Relaxed surfaces of NiHo2Sb2 (P-4m2)

Miller indices refer to the conventional cell with roughly a = 4.4 Å, c = 6.2 Å. A slab's termination, or an adsorbate's site, needn't be the most stable one. Unless it was free, the lattice is the bulk crystal's, which may come from another functional.

A (001) slab (4 Ho, 2 Ni and 4 Sb atoms), relaxed in RPBE:
10
Lattice="4.4467 0 0 0 4.4467 0 0 0 25.2519" pbc="T T F"
Ho 2.223 0 7.806
Sb 0 2.223 7.833
Ni 0 0 9.418
Sb 2.223 0 10.947
Ho 0 2.223 11.154
Ho 2.223 0 14.098
Sb 0 2.223 14.305
Ni 0 0 15.834
Sb 2.223 0 17.419
Ho 0 2.223 17.446

A (001) slab with C added as an adsorbate (1 C, 8 Ho, 4 Ni and 8 Sb atoms), relaxed in RPBE with the first 12 atoms held:
21
Lattice="4.4467 4.4467 0 -4.4467 4.4467 0 0 0 25.2519" pbc="T T F"
Sb 0 2.223 6.583
Ho -2.223 4.447 6.556
Ho 2.223 4.447 6.556
Sb 0 6.67 6.583
Ni 0 0 8.168
Ni 0 4.447 8.168
Sb -2.223 4.447 9.697
Sb 2.223 4.447 9.697
Ho 0 2.223 9.904
Ho 0 6.67 9.904
Ho -2.223 4.447 12.848
Ho 2.223 4.447 12.848
Sb 0.01 2.223 13.12
Sb -0.01 6.67 13.12
Ni 0 0 14.655
Ni 0 4.447 14.655
Sb -2.224 4.337 16.081
Sb 2.223 4.557 16.081
Ho 0.043 2.224 16.367
Ho -0.043 6.67 16.367
C -2.224 2.224 17.079

A (001) slab with C added as an adsorbate (1 C, 8 Ho, 4 Ni and 8 Sb atoms), relaxed in RPBE with the first 12 atoms held:
21
Lattice="4.4467 4.4467 0 -4.4467 4.4467 0 0 0 25.2519" pbc="T T F"
Sb 0 2.223 6.583
Ho -2.223 4.447 6.556
Ho 2.223 4.447 6.556
Sb 0 6.67 6.583
Ni 0 0 8.168
Ni 0 4.447 8.168
Sb -2.223 4.447 9.697
Sb 2.223 4.447 9.697
Ho 0 2.223 9.904
Ho 0 6.67 9.904
Ho -2.223 4.447 12.848
Ho 2.223 4.447 12.848
Sb 0 2.26 13.101
Sb 0 6.633 13.101
Ni 0 0 14.471
Ni 0 4.447 14.696
Sb -2.259 4.447 16.153
Sb 2.259 4.447 16.153
Ho 0 2.187 16.313
Ho 0 6.706 16.313
C 0 4.447 16.807

A (001) slab with CH3 added as an adsorbate (1 C, 3 H, 8 Ho, 4 Ni and 8 Sb atoms), relaxed in RPBE with the first 12 atoms held:
24
Lattice="4.4467 4.4467 0 -4.4467 4.4467 0 0 0 25.2519" pbc="T T F"
Sb 0 2.223 6.583
Ho -2.223 4.447 6.556
Ho 2.223 4.447 6.556
Sb 0 6.67 6.583
Ni 0 0 8.168
Ni 0 4.447 8.168
Sb -2.223 4.447 9.697
Sb 2.223 4.447 9.697
Ho 0 2.223 9.904
Ho 0 6.67 9.904
Ho -2.223 4.447 12.848
Ho 2.223 4.447 12.848
Sb 0 2.222 13.116
Sb 0 6.671 13.078
Ni 0 4.474 14.595
Ni 0 8.866 14.6
Sb -2.221 4.442 16.065
Sb 2.221 4.443 16.065
Ho 0 6.667 16.258
Ho 0.002 2.215 16.619
C 0.009 2.147 18.981
H -0.082 1.123 19.388
H 0.939 2.567 19.408
H -0.823 2.728 19.42

A (001) slab with CH3 added as an adsorbate (1 C, 3 H, 8 Ho, 4 Ni and 8 Sb atoms), relaxed in RPBE with the first 12 atoms held:
24
Lattice="4.4467 4.4467 0 -4.4467 4.4467 0 0 0 25.2519" pbc="T T F"
Sb 0 2.223 6.583
Ho -2.223 4.447 6.556
Ho 2.223 4.447 6.556
Sb 0 6.67 6.583
Ni 0 0 8.168
Ni 0 4.447 8.168
Sb -2.223 4.447 9.697
Sb 2.223 4.447 9.697
Ho 0 2.223 9.904
Ho 0 6.67 9.904
Ho -2.223 4.447 12.848
Ho 2.223 4.447 12.848
Sb 0 2.219 13.114
Sb 0 6.674 13.114
Ni 0.001 4.447 14.549
Ni 4.443 4.447 14.609
Sb -2.029 4.447 16.056
Sb 2.028 4.447 16.062
Ho 0.003 1.88 16.531
Ho 0.003 7.014 16.531
C -4.391 4.447 18.484
H 0.657 0.846 18.889
H 0.657 8.047 18.889
H 3.556 4.447 19.048

A (001) slab (8 Ho, 4 Ni and 8 Sb atoms), relaxed in RPBE with the first 12 atoms held:
20
Lattice="4.4467 4.4467 0 -4.4467 4.4467 0 0 0 25.2519" pbc="T T F"
Sb 0 2.223 6.583
Ho -2.223 4.447 6.556
Ho 2.223 4.447 6.556
Sb 0 6.67 6.583
Ni 0 0 8.168
Ni 0 4.447 8.168
Sb -2.223 4.447 9.697
Sb 2.223 4.447 9.697
Ho 0 2.223 9.904
Ho 0 6.67 9.904
Ho -2.223 4.447 12.848
Ho 2.223 4.447 12.848
Sb 0 2.223 13.062
Sb 0 6.67 13.062
Ni 0 0.001 14.582
Ni 0 4.446 14.582
Ho 0 2.223 16.198
Sb -2.223 4.447 16.171
Sb 2.223 4.447 16.171
Ho 0 6.67 16.197
